Relaxed surfaces of W2B2C (P63/mmc)

Miller indices refer to the conventional cell with roughly a = 2.9 Å, c = 13.4 Å. A slab's termination, or an adsorbate's site, needn't be the most stable one. Unless it was free, the lattice is the bulk crystal's, which may come from another functional.

A (10-10) slab (20 B, 10 C and 20 W atoms), relaxed in r2SCAN:
50
Lattice="2.9194 0 0 0 13.3889 0 0 0 25.6957" pbc="T T F"
W 1.46 1.931 7.476
W 1.46 4.764 7.476
B 1.46 6.974 7.541
B 1.46 13.109 7.541
C 1.46 10.042 7.635
B 0 0.335 8.122
B 0 6.359 8.122
W 0 8.644 8.187
W 0 11.44 8.187
C 0 3.347 8.252
W 0 1.936 9.912
W 0 4.759 9.912
B 0 7.02 9.899
C 0 10.042 9.899
B 0 13.063 9.899
B 1.46 0.3 10.733
B 1.46 6.395 10.733
W 1.46 8.618 10.739
W 1.46 11.465 10.739
C 1.46 3.347 10.762
W 1.46 1.925 12.435
W 1.46 4.769 12.435
B 1.46 7.002 12.428
C 1.46 10.042 12.42
B 1.46 13.081 12.428
B 0 0.308 13.267
C 0 3.347 13.276
B 0 6.387 13.267
W 0 8.62 13.261
W 0 11.464 13.261
C 0 10.042 14.934
W 0 1.924 14.957
W 0 4.771 14.957
B 0 6.994 14.963
B 0 13.089 14.963
B 1.46 0.326 15.796
C 1.46 3.347 15.797
B 1.46 6.369 15.796
W 1.46 8.63 15.784
W 1.46 11.453 15.784
C 1.46 10.042 17.444
W 1.46 1.949 17.508
W 1.46 4.745 17.508
B 1.46 7.03 17.573
B 1.46 13.054 17.573
C 0 3.347 18.06
B 0 0.28 18.155
B 0 6.415 18.155
W 0 8.625 18.22
W 0 11.458 18.22

A (10-10) slab with C2 beyond the crystal's formula (32 B, 18 C and 32 W atoms), relaxed in r2SCAN:
82
Lattice="2.9194 0 0 0 26.7778 0 0 0 26.5384" pbc="T T F"
C 1.495 3.355 8.406
W 0.036 1.929 9.127
W 0.036 4.776 9.135
B 0.036 6.968 9.215
B 0.036 13.102 9.226
W 0.036 15.32 9.164
W 0.036 18.143 9.16
B 0.036 20.368 9.213
B 0.036 26.513 9.197
C 0.036 10.038 9.316
C 0.036 23.437 9.293
B 1.495 0.328 9.849
B 1.495 13.719 9.796
B 1.495 19.75 9.778
W 1.495 24.831 9.848
B 1.495 6.373 9.864
W 1.495 8.644 9.873
W 1.495 11.435 9.88
C 1.495 16.732 9.937
W 1.495 22.037 9.856
C 1.495 3.351 9.997
W 1.495 1.918 11.615
W 1.495 4.777 11.624
B 1.495 7.002 11.608
C 1.495 10.028 11.585
B 1.495 13.064 11.586
W 1.495 15.327 11.602
W 1.495 18.144 11.593
B 1.495 20.408 11.567
C 1.495 23.444 11.561
B 1.495 26.471 11.587
B 0.036 0.31 12.429
B 0.036 6.383 12.447
W 0.036 8.613 12.422
W 0.036 11.468 12.415
B 0.036 13.693 12.417
B 0.036 19.781 12.397
W 0.036 22.006 12.393
W 0.036 24.859 12.399
C 0.036 3.346 12.469
C 0.036 16.737 12.451
W 0.036 1.919 14.139
W 0.036 4.772 14.146
B 0.036 6.997 14.141
C 0.036 10.041 14.087
B 0.036 13.085 14.122
W 0.036 15.31 14.123
W 0.036 18.165 14.117
B 0.036 20.395 14.091
C 0.036 23.431 14.07
B 0.036 26.468 14.109
W 1.495 8.634 14.945
W 1.495 11.451 14.937
B 1.495 19.776 14.931
W 1.495 22.001 14.915
W 1.495 24.86 14.923
B 1.495 0.307 14.951
C 1.495 3.334 14.978
B 1.495 6.37 14.972
B 1.495 13.713 14.952
C 1.495 16.75 14.954
C 1.495 23.427 16.541
C 1.495 10.046 16.601
W 1.495 1.947 16.691
W 1.495 4.74 16.683
B 1.495 13.059 16.743
W 1.495 15.343 16.659
W 1.495 18.134 16.665
B 1.495 20.405 16.674
B 1.495 26.45 16.69
B 1.495 7.028 16.761
C 0.036 3.341 17.246
C 0.036 16.739 17.223
B 0.036 0.265 17.342
B 0.036 6.41 17.326
B 0.036 13.676 17.313
B 0.036 19.81 17.323
W 0.036 8.634 17.379
W 0.036 11.458 17.375
W 0.036 22.002 17.404
W 0.036 24.849 17.411
C 1.495 23.423 18.132

A (10-10) slab with B6W4 beyond the crystal's formula (42 B, 18 C and 40 W atoms), relaxed in r2SCAN:
100
Lattice="5.8387 0 0 0 13.3889 0 0 0 29.0667" pbc="T T F"
B 1.45 6.407 8.341
W 0.027 4.788 9.145
W 2.876 4.789 9.131
B 0.023 6.975 9.099
B 2.871 7.032 9.066
W 0.015 1.935 9.218
W 2.92 1.954 9.161
C 0.001 10.019 9.244
B 2.934 12.995 9.217
B 0.012 13.066 9.294
B 1.491 0.309 9.748
B 4.37 0.321 9.747
B 4.36 6.398 9.757
C 1.468 3.369 9.932
C 4.368 3.353 9.877
W 1.401 8.588 9.903
W 4.393 8.633 9.917
W 1.436 11.444 9.916
W 4.43 11.46 9.91
B 1.452 6.337 10.076
W 1.465 1.933 11.597
W 4.377 1.937 11.591
W 1.463 4.762 11.626
W 4.375 4.771 11.574
B 1.454 7.018 11.642
B 4.379 7.02 11.557
C 1.469 10.034 11.555
C 4.366 10.027 11.554
B 1.46 13.055 11.592
B 4.387 13.061 11.588
B 0.002 0.308 12.42
B 2.923 0.307 12.413
C 2.928 3.346 12.443
C 5.83 3.347 12.443
B 2.933 6.385 12.442
B 5.82 6.383 12.439
W 2.922 8.62 12.417
W 5.833 8.619 12.416
W 0.001 11.47 12.418
W 2.919 11.463 12.412
W 0.001 1.925 14.116
W 2.919 1.925 14.118
W 2.925 4.769 14.127
W 5.835 4.767 14.121
B 2.924 7.002 14.117
B 5.833 7.002 14.113
C 0.001 10.046 14.1
C 2.916 10.045 14.106
B 0.001 13.082 14.114
B 2.919 13.08 14.111
W 1.454 8.62 14.94
W 4.382 8.622 14.946
W 1.46 11.464 14.948
B 1.46 0.309 14.955
B 4.378 0.307 14.952
C 1.463 3.344 14.961
C 4.378 3.343 14.967
B 1.455 6.387 14.95
B 4.384 6.387 14.954
W 4.378 11.464 14.951
W 4.378 1.919 16.649
W 1.458 4.768 16.65
B 1.446 7.004 16.625
B 4.398 7.006 16.628
C 1.451 10.043 16.623
C 4.388 10.042 16.624
B 4.377 13.081 16.647
W 1.46 1.926 16.655
W 4.385 4.77 16.65
B 1.456 13.082 16.654
B 2.925 6.371 17.424
W 2.917 8.627 17.441
B 2.919 0.334 17.474
B 5.831 0.328 17.479
C 0.013 3.362 17.513
C 2.91 3.355 17.512
B 0 6.369 17.51
W 0.004 8.618 17.493
W 0.002 11.452 17.476
W 2.914 11.456 17.47
B 2.927 7.052 18.991
W 5.825 4.756 19.15
C 2.911 10.02 19.135
W 2.943 1.945 19.15
W 5.787 1.929 19.157
W 2.978 4.801 19.164
C 0.011 10.036 19.19
B 0.019 6.991 19.31
B 0.009 13.068 19.32
B 2.888 13.08 19.318
B 4.367 0.323 19.773
C 4.378 3.37 19.822
W 4.364 11.454 19.849
B 1.445 0.394 19.85
W 1.503 8.6 19.935
W 4.352 8.601 19.921
W 1.459 11.435 19.906
B 1.508 6.356 20.001
B 4.356 6.414 19.968
B 2.929 6.982 20.726

A (10-10) slab (40 B, 20 C and 40 W atoms), relaxed in r2SCAN:
100
Lattice="5.8387 0 0 0 13.3889 0 0 0 29.0667" pbc="T T F"
B 1.467 6.36 8.33
W 2.91 2.04 9.067
W 0.024 4.779 9.15
B 0.044 6.967 9.082
B 2.88 6.978 9.072
W 0.015 1.845 9.205
W 2.901 4.77 9.165
C 5.838 10.036 9.35
C 2.924 10.092 9.287
B 0.002 13.093 9.286
B 4.379 6.4 9.765
B 1.487 0.342 9.868
B 4.358 0.356 9.859
C 4.383 3.332 9.895
C 1.465 3.351 9.937
W 1.473 8.629 9.862
W 4.367 8.65 9.88
W 1.439 11.403 9.913
W 4.404 11.414 9.908
B 1.463 6.335 10.07
B 4.357 13.071 11.549
W 1.47 1.926 11.589
W 4.371 1.932 11.583
W 1.461 4.754 11.622
W 4.378 4.763 11.578
B 1.459 7.024 11.633
B 4.379 7.025 11.554
C 4.386 10.038 11.589
C 1.453 10.05 11.595
B 1.487 13.066 11.554
B 0 0.302 12.412
B 2.923 0.304 12.424
C 5.832 3.344 12.438
C 2.929 3.352 12.444
B 2.936 6.391 12.434
B 5.822 6.39 12.431
W 2.923 8.619 12.421
W 5.834 8.62 12.424
W 0.002 11.472 12.424
W 2.921 11.466 12.426
W 2.921 1.924 14.125
W 5.838 1.925 14.115
W 2.923 4.77 14.122
W 5.835 4.769 14.118
B 2.924 7.004 14.117
B 5.835 7.003 14.113
C 0 10.042 14.107
C 2.917 10.042 14.106
B 0 13.083 14.108
B 2.92 13.08 14.114
B 1.455 6.385 14.95
W 1.456 8.619 14.945
W 4.382 8.62 14.949
W 1.458 11.465 14.942
B 1.459 0.309 14.952
B 4.379 0.306 14.959
C 1.462 3.347 14.961
C 4.379 3.347 14.96
B 4.383 6.386 14.953
W 4.38 11.464 14.952
W 1.458 1.923 16.641
W 4.377 1.917 16.642
W 1.456 4.769 16.646
W 4.383 4.769 16.643
B 1.443 6.998 16.633
B 4.396 6.998 16.636
C 1.45 10.037 16.623
C 4.385 10.045 16.629
B 1.456 13.085 16.643
B 4.379 13.087 16.655
B 2.92 6.365 17.434
W 2.918 8.634 17.445
B 0.022 0.318 17.518
B 2.892 0.323 17.513
C 2.926 3.339 17.471
C 5.831 3.351 17.477
B 0 6.363 17.513
W 0.001 8.626 17.488
W 0.008 11.457 17.483
W 2.909 11.463 17.478
B 2.916 7.054 18.997
C 2.914 10.038 19.13
W 2.94 1.986 19.154
W 5.814 1.975 19.159
W 0.012 4.739 19.186
W 2.906 4.76 19.205
C 5.834 10.057 19.172
B 0.021 13.033 19.208
B 2.892 13.047 19.199
B 0 6.989 19.301
C 4.38 3.353 19.717
B 4.377 0.296 19.781
C 1.455 3.297 19.78
W 1.478 8.619 19.902
W 4.355 8.61 19.917
W 4.364 11.544 19.862
B 1.499 6.411 19.994
B 4.335 6.422 19.985
W 1.469 11.349 20
B 2.912 7.029 20.737

A (10-10) slab with B4W4 beyond the crystal's formula (40 B, 18 C and 40 W atoms), relaxed in r2SCAN:
98
Lattice="5.8387 0 0 0 13.3889 0 0 0 25.6957" pbc="T T F"
W 1.459 1.936 7.453
W 4.379 1.937 7.475
W 1.459 4.758 7.453
W 4.379 4.758 7.475
B 1.46 7.027 7.508
B 1.46 13.057 7.508
B 4.379 6.987 7.613
C 4.379 10.042 7.574
B 4.379 13.097 7.613
B 0.018 0.334 8.127
B 2.901 0.334 8.128
B 0.018 6.36 8.127
B 2.901 6.36 8.128
W 2.954 8.609 8.216
W 5.804 8.609 8.216
W 2.954 11.475 8.216
W 5.804 11.475 8.216
C 0.004 3.347 8.258
C 2.914 3.347 8.257
W 0.004 1.934 9.917
W 2.915 1.934 9.917
W 0.004 4.761 9.917
W 2.915 4.761 9.917
B 2.924 7.013 9.908
B 5.834 7.014 9.907
C 0.008 10.042 9.856
C 2.912 10.042 9.856
B 2.924 13.07 9.908
B 5.834 13.069 9.907
B 1.459 0.305 10.739
B 4.379 0.309 10.744
B 1.459 6.389 10.739
B 4.379 6.386 10.744
W 1.46 8.62 10.726
W 4.379 8.617 10.733
W 1.46 11.463 10.726
W 4.379 11.467 10.733
C 1.46 3.347 10.768
C 4.378 3.347 10.765
W 1.458 1.925 12.441
W 4.38 1.926 12.437
W 1.458 4.769 12.441
W 4.38 4.768 12.437
B 1.459 7.002 12.426
B 4.379 7.002 12.429
C 1.46 10.042 12.415
C 4.379 10.042 12.409
B 1.459 13.081 12.426
B 4.379 13.082 12.429
B 0 0.308 13.269
B 2.919 0.307 13.266
C 0 3.347 13.281
C 2.919 3.347 13.287
B 0 6.387 13.269
B 2.919 6.387 13.266
W 0.001 8.62 13.255
W 2.918 8.62 13.258
W 0.001 11.463 13.255
W 2.918 11.463 13.258
C 0 10.042 14.928
C 2.92 10.042 14.93
W 0 1.926 14.969
W 2.92 1.922 14.963
W 0 4.769 14.969
W 2.92 4.772 14.963
B 0 7 14.957
B 2.919 7.003 14.952
B 0 13.083 14.957
B 2.919 13.08 14.952
B 1.464 0.32 15.788
B 4.375 0.319 15.788
C 1.452 3.347 15.84
C 4.387 3.347 15.84
B 1.464 6.375 15.788
B 4.375 6.375 15.788
W 1.456 8.628 15.778
W 4.383 8.628 15.778
W 1.456 11.455 15.778
W 4.383 11.455 15.778
C 1.456 10.042 17.438
C 4.384 10.042 17.438
W 1.495 1.914 17.479
W 4.345 1.914 17.48
W 1.495 4.78 17.479
W 4.345 4.78 17.48
B 1.442 7.029 17.569
B 4.397 7.029 17.568
B 1.442 13.055 17.569
B 4.397 13.055 17.568
B 2.92 0.292 18.083
C 2.92 3.347 18.122
B 2.92 6.402 18.083
B 0 0.332 18.188
B 0 6.362 18.188
W 0 8.63 18.243
W 2.92 8.631 18.22
W 0 11.453 18.243
W 2.92 11.452 18.22

A (10-10) slab with B2 beyond the crystal's formula (38 B, 18 C and 36 W atoms), relaxed in r2SCAN:
92
Lattice="2.9194 0 0 0 26.7778 0 0 0 25.6957" pbc="T T F"
W 1.428 4.753 7.45
W 1.428 1.888 7.464
B 1.428 6.994 7.518
B 1.428 26.422 7.534
C 1.428 10.089 7.631
C 1.428 23.29 7.652
B 1.428 13.259 7.901
B 2.888 0.273 8.089
B 2.888 6.373 8.077
C 2.888 3.325 8.216
W 2.888 8.676 8.178
W 2.888 11.461 8.25
W 2.888 24.761 8.203
B 2.888 13.752 8.257
W 2.888 21.986 8.326
B 1.428 20.099 9
W 2.888 1.918 9.885
W 2.888 4.755 9.872
B 2.888 7.027 9.866
C 2.888 10.05 9.922
B 2.888 13.089 9.907
W 2.888 15.329 9.908
W 2.888 18.22 9.915
C 2.888 23.389 9.934
B 2.888 26.417 9.889
B 2.888 20.456 10.016
C 1.428 16.752 10.648
B 1.428 0.281 10.719
C 1.428 3.336 10.726
B 1.428 6.398 10.692
W 1.428 8.622 10.725
W 1.428 11.473 10.764
B 1.428 13.722 10.761
B 1.428 19.759 10.836
W 1.428 22.015 10.829
W 1.428 24.845 10.756
W 1.428 1.916 12.409
W 1.428 4.768 12.38
B 1.428 7.015 12.388
C 1.428 10.038 12.439
B 1.428 13.077 12.428
W 1.428 15.317 12.414
W 1.428 18.145 12.42
B 1.428 26.465 12.43
B 1.428 20.394 12.5
C 1.428 23.437 12.463
C 2.888 3.34 13.233
B 2.888 6.384 13.195
B 2.888 0.313 13.265
W 2.888 8.633 13.275
W 2.888 11.461 13.282
B 2.888 13.701 13.268
C 2.888 16.74 13.256
B 2.888 19.763 13.308
W 2.888 22.01 13.316
W 2.888 24.861 13.287
W 2.888 1.933 14.94
W 2.888 4.763 14.867
B 2.888 7.018 14.86
B 2.888 13.056 14.935
W 2.888 15.305 14.932
C 2.888 10.026 15.047
W 2.888 18.156 14.971
B 2.888 20.38 15.004
C 2.888 23.441 14.97
B 2.888 26.496 14.977
B 1.428 6.322 15.679
B 1.428 0.361 15.807
C 1.428 3.388 15.762
W 1.428 8.557 15.78
W 1.428 11.449 15.788
B 1.428 13.689 15.789
C 1.428 16.728 15.774
B 1.428 19.751 15.83
W 1.428 22.023 15.823
W 1.428 24.86 15.81
B 2.888 6.679 16.696
W 1.428 4.792 17.369
B 1.428 13.026 17.439
W 1.428 15.317 17.446
W 1.428 2.017 17.493
W 1.428 18.102 17.517
C 1.428 23.453 17.48
B 1.428 20.405 17.619
B 1.428 26.505 17.607
B 2.888 13.519 17.795
C 2.888 3.488 18.044
C 2.888 16.689 18.065
B 2.888 0.356 18.162
B 2.888 19.783 18.177
W 2.888 22.025 18.246
W 2.888 24.89 18.232

A (10-10) slab with CW2 beyond the crystal's formula (38 B, 20 C and 40 W atoms), relaxed in r2SCAN:
98
Lattice="2.9194 0 0 0 26.7778 0 0 0 25.6957" pbc="T T F"
W 1.46 4.748 7.449
W 1.46 1.893 7.458
B 1.46 6.972 7.516
W 1.46 15.413 7.517
W 1.46 18.182 7.506
B 1.46 26.449 7.532
C 1.46 10.058 7.609
B 1.46 13.132 7.554
C 1.46 23.304 7.645
B 0 0.297 8.123
B 0 6.353 8.081
B 0 13.765 8.071
C 0 3.32 8.223
W 0 8.652 8.157
W 0 11.459 8.166
W 0 22.025 8.25
W 0 24.804 8.2
C 0 16.798 8.292
B 0 19.749 8.298
W 0 1.919 9.895
W 0 4.748 9.879
B 0 7.017 9.86
C 0 10.046 9.872
B 0 13.073 9.889
W 0 15.347 9.93
B 0 20.415 9.914
C 0 23.413 9.914
B 0 26.431 9.896
W 0 18.172 9.95
B 1.46 0.286 10.731
C 1.46 3.336 10.735
B 1.46 6.391 10.691
W 1.46 8.62 10.703
W 1.46 11.475 10.717
B 1.46 13.7 10.727
W 1.46 24.847 10.748
C 1.46 16.735 10.787
B 1.46 19.792 10.786
W 1.46 22.003 10.779
W 1.46 1.922 12.418
W 1.46 4.767 12.397
B 1.46 7.001 12.385
C 1.46 10.043 12.392
B 1.46 13.083 12.424
C 1.46 23.432 12.447
B 1.46 26.468 12.431
W 1.46 15.316 12.453
W 1.46 18.162 12.472
B 1.46 20.393 12.473
C 0 3.345 13.248
B 0 6.385 13.222
W 0 8.616 13.223
W 0 11.462 13.243
B 0 0.309 13.265
B 0 13.695 13.272
C 0 16.734 13.304
B 0 19.777 13.311
W 0 22.011 13.298
W 0 24.856 13.277
W 0 1.931 14.947
W 0 4.775 14.917
B 0 6.986 14.91
C 0 10.043 14.908
B 0 13.077 14.969
W 0 15.303 14.979
W 0 18.158 14.993
B 0 20.387 15.004
C 0 23.442 14.96
B 0 26.492 14.965
W 1.46 8.606 15.745
B 1.46 0.347 15.799
C 1.46 3.364 15.782
B 1.46 6.363 15.781
W 1.46 11.431 15.766
B 1.46 13.705 15.806
C 1.46 16.732 15.824
B 1.46 19.76 15.836
W 1.46 22.03 15.817
W 1.46 24.859 15.8
W 1.46 4.753 17.446
B 1.46 7.029 17.398
C 1.46 9.98 17.404
W 1.46 1.974 17.495
W 1.46 15.319 17.53
W 1.46 18.126 17.539
C 1.46 23.458 17.473
B 1.46 13.013 17.625
B 1.46 20.425 17.614
B 1.46 26.481 17.572
C 0 3.474 18.051
B 0 13.646 18.142
C 0 16.72 18.086
B 0 0.329 18.164
W 0 8.596 18.19
W 0 11.364 18.179
B 0 19.806 18.18
W 0 22.03 18.247
W 0 24.885 18.238

A (10-10) slab with CW2 beyond the crystal's formula (38 B, 20 C and 40 W atoms), relaxed in r2SCAN:
98
Lattice="5.8387 0 0 0 13.3889 0 0 0 25.6957" pbc="T T F"
W 1.459 4.633 7.367
W 4.379 1.949 7.486
W 1.459 1.955 7.521
W 4.379 4.839 7.515
B 4.379 13.092 7.513
B 4.379 6.981 7.587
C 1.459 9.972 7.606
B 1.459 13.077 7.58
C 4.379 10.021 7.674
B 2.927 0.324 8.084
B 5.831 0.324 8.084
B 0.015 6.342 8.179
B 2.904 6.342 8.177
W 2.944 8.658 8.221
W 5.813 8.658 8.222
W 0.009 11.437 8.192
W 2.91 11.438 8.192
C 0.003 3.36 8.262
C 2.916 3.36 8.261
W 0 1.94 9.917
W 2.919 1.94 9.917
W 0.01 4.768 9.906
W 2.91 4.768 9.905
B 0.024 7.013 9.867
B 2.895 7.013 9.866
C 2.925 10.033 9.903
C 5.833 10.032 9.903
B 0.001 13.054 9.897
B 2.918 13.055 9.897
B 1.46 0.299 10.731
B 4.379 0.297 10.727
B 1.46 6.394 10.74
B 4.378 6.395 10.728
W 1.46 8.62 10.746
W 4.378 8.613 10.741
W 1.46 11.467 10.74
W 4.379 11.467 10.741
C 1.46 3.341 10.761
C 4.378 3.349 10.758
W 1.461 1.924 12.434
W 4.378 1.925 12.432
W 1.461 4.77 12.439
W 4.378 4.77 12.431
B 1.46 7.002 12.429
B 4.379 7 12.423
C 1.459 10.043 12.422
C 4.379 10.044 12.423
B 1.46 13.081 12.428
B 4.379 13.081 12.429
B 0 0.308 13.268
B 2.92 0.307 13.267
C 0.001 3.346 13.274
C 2.919 3.345 13.272
B 0 6.387 13.266
B 2.92 6.389 13.273
W 2.92 8.619 13.265
W 5.837 8.619 13.257
W 2.92 11.464 13.264
W 5.838 11.465 13.261
W 0 4.769 14.95
C 0 10.048 14.935
C 2.92 10.04 14.938
W 0 1.922 14.956
W 2.92 1.922 14.955
W 2.92 4.776 14.955
B -0.001 6.995 14.956
B 2.92 6.994 14.967
B 0 13.09 14.965
B 2.919 13.092 14.969
B 1.459 0.335 15.798
B 4.38 0.334 15.799
C 1.465 3.357 15.793
C 4.374 3.356 15.793
B 1.435 6.376 15.829
B 4.404 6.376 15.83
W 1.45 8.621 15.79
W 4.389 8.621 15.791
W 1.459 11.449 15.779
W 4.379 11.449 15.778
C 1.457 10.029 17.434
C 4.382 10.029 17.435
W 1.451 1.951 17.503
W 4.388 1.951 17.503
W 1.485 4.731 17.474
W 4.354 4.731 17.475
B 1.444 7.047 17.517
B 4.395 7.047 17.518
B 1.468 13.065 17.612
B 4.372 13.065 17.612
C 2.92 3.368 18.021
B 0 0.312 18.115
C 0 3.417 18.089
B 2.919 6.408 18.109
B 2.92 0.297 18.183
W 2.919 8.55 18.18
W 0 11.434 18.174
W 2.919 11.44 18.21
W 0.001 8.756 18.329

A (10-10) slab with B4 beyond the crystal's formula (40 B, 18 C and 36 W atoms), relaxed in r2SCAN:
94
Lattice="2.9194 0 0 0 26.7778 0 0 0 25.6957" pbc="T T F"
W 1.46 1.931 7.472
W 1.46 4.775 7.47
B 1.46 6.992 7.548
B 1.46 26.485 7.544
C 1.46 10.076 7.65
C 1.46 23.396 7.624
B 1.46 13.249 7.905
B 1.46 20.222 7.898
B 0 0.324 8.116
B 0 6.376 8.126
W 0 8.665 8.21
W 0 22.027 8.242
W 0 24.809 8.189
C 0 3.353 8.251
W 0 11.442 8.264
B 0 13.729 8.258
B 0 19.738 8.252
W 0 1.937 9.909
W 0 4.763 9.911
B 0 7.023 9.906
C 0 10.042 9.941
B 0 13.07 9.912
W 0 15.297 9.903
W 0 18.171 9.901
B 0 20.399 9.902
C 0 23.431 9.915
B 0 26.454 9.897
C 1.46 16.733 10.641
B 1.46 0.302 10.73
B 1.46 6.396 10.737
W 1.46 24.857 10.739
C 1.46 3.351 10.76
W 1.46 8.617 10.758
W 1.46 11.462 10.776
B 1.46 13.707 10.764
B 1.46 19.762 10.758
W 1.46 22.011 10.756
W 1.46 1.926 12.431
W 1.46 4.774 12.434
B 1.46 7.01 12.431
B 1.46 13.075 12.431
W 1.46 15.317 12.406
W 1.46 18.152 12.403
B 1.46 20.39 12.428
C 1.46 23.432 12.426
B 1.46 26.47 12.428
C 1.46 10.039 12.455
C 0 16.739 13.24
B 0 0.308 13.267
C 0 3.346 13.27
B 0 6.388 13.267
W 0 8.625 13.293
W 0 11.461 13.29
B 0 13.703 13.264
B 0 19.768 13.265
W 0 22.004 13.262
W 0 24.852 13.265
W 0 4.767 14.94
B 0 7.016 14.938
B 0 13.071 14.932
W 0 15.316 14.92
W 0 18.161 14.938
C 0 23.427 14.936
W 0 1.921 14.956
B 0 20.382 14.959
B 0 26.476 14.966
C 0 10.045 15.055
B 1.46 0.324 15.799
C 1.46 3.347 15.781
B 1.46 6.379 15.794
W 1.46 8.607 15.795
W 1.46 11.481 15.792
B 1.46 13.708 15.784
C 1.46 16.736 15.755
B 1.46 19.755 15.789
W 1.46 22.015 15.784
W 1.46 24.841 15.787
B 1.46 7.04 17.444
B 1.46 13.049 17.438
W 1.46 15.336 17.431
C 1.46 23.424 17.444
W 1.46 1.969 17.507
W 1.46 4.751 17.454
W 1.46 18.113 17.486
B 1.46 20.402 17.57
B 1.46 26.454 17.58
B 0 6.556 17.798
B 0 13.529 17.79
C 0 16.702 18.046
C 0 3.382 18.072
B 0 19.786 18.147
B 0 0.293 18.151
W 0 22.003 18.226
W 0 24.847 18.224

A (10-10) slab with B4 beyond the crystal's formula (36 B, 16 C and 32 W atoms), relaxed in r2SCAN:
84
Lattice="2.9194 0 0 0 26.7778 0 0 0 28.2239" pbc="T T F"
B 0 6.247 8.197
B 1.46 5.673 8.261
W 0 4.799 9.906
B 0 6.994 9.889
W 0 15.327 10.01
W 0 18.148 10.011
W 0 1.905 10.052
B 0 13.106 10.079
B 0 20.362 10.075
B 0 26.483 10.055
C 0 10.041 10.173
C 0 23.424 10.174
B 1.46 13.722 10.636
B 1.46 19.745 10.647
B 1.46 0.313 10.651
C 1.46 3.357 10.714
B 1.46 6.381 10.746
W 1.46 8.64 10.714
W 1.46 11.431 10.721
W 1.46 22.028 10.726
W 1.46 24.82 10.721
C 1.46 16.736 10.789
W 1.46 1.946 12.433
W 1.46 4.77 12.434
B 1.46 7.006 12.419
C 1.46 10.04 12.428
B 1.46 13.067 12.431
W 1.46 15.328 12.446
W 1.46 18.143 12.448
B 1.46 20.406 12.431
C 1.46 23.426 12.435
B 1.46 26.448 12.434
B 0 0.304 13.258
C 0 3.352 13.28
B 0 6.387 13.267
W 0 8.618 13.251
W 0 11.468 13.258
B 0 13.695 13.26
C 0 16.734 13.3
B 0 19.778 13.262
W 0 22.003 13.267
W 0 24.858 13.265
C 0 10.044 14.924
C 0 23.426 14.944
W 0 1.92 14.959
W 0 4.775 14.957
B 0 7 14.961
B 0 13.083 14.964
W 0 15.309 14.966
W 0 18.16 14.973
B 0 20.391 14.957
B 0 26.474 14.966
B 1.46 0.33 15.79
C 1.46 3.352 15.789
B 1.46 6.372 15.793
W 1.46 8.635 15.776
W 1.46 11.45 15.778
B 1.46 13.711 15.793
C 1.46 16.738 15.796
B 1.46 19.772 15.804
W 1.46 22.008 15.79
W 1.46 24.831 15.791
C 1.46 10.042 17.435
W 1.46 1.958 17.503
W 1.46 4.75 17.498
W 1.46 15.347 17.503
W 1.46 18.138 17.51
B 1.46 20.397 17.478
C 1.46 23.42 17.51
B 1.46 7.033 17.577
B 1.46 13.055 17.588
B 1.46 26.465 17.572
C 0 3.354 18.05
B 0 6.416 18.149
B 0 13.672 18.145
C 0 16.737 18.051
B 0 0.295 18.168
W 0 8.63 18.213
W 0 11.451 18.214
W 0 24.873 18.172
B 0 19.784 18.335
W 0 21.979 18.318
B 0 20.531 20.027
B 1.46 21.105 19.963
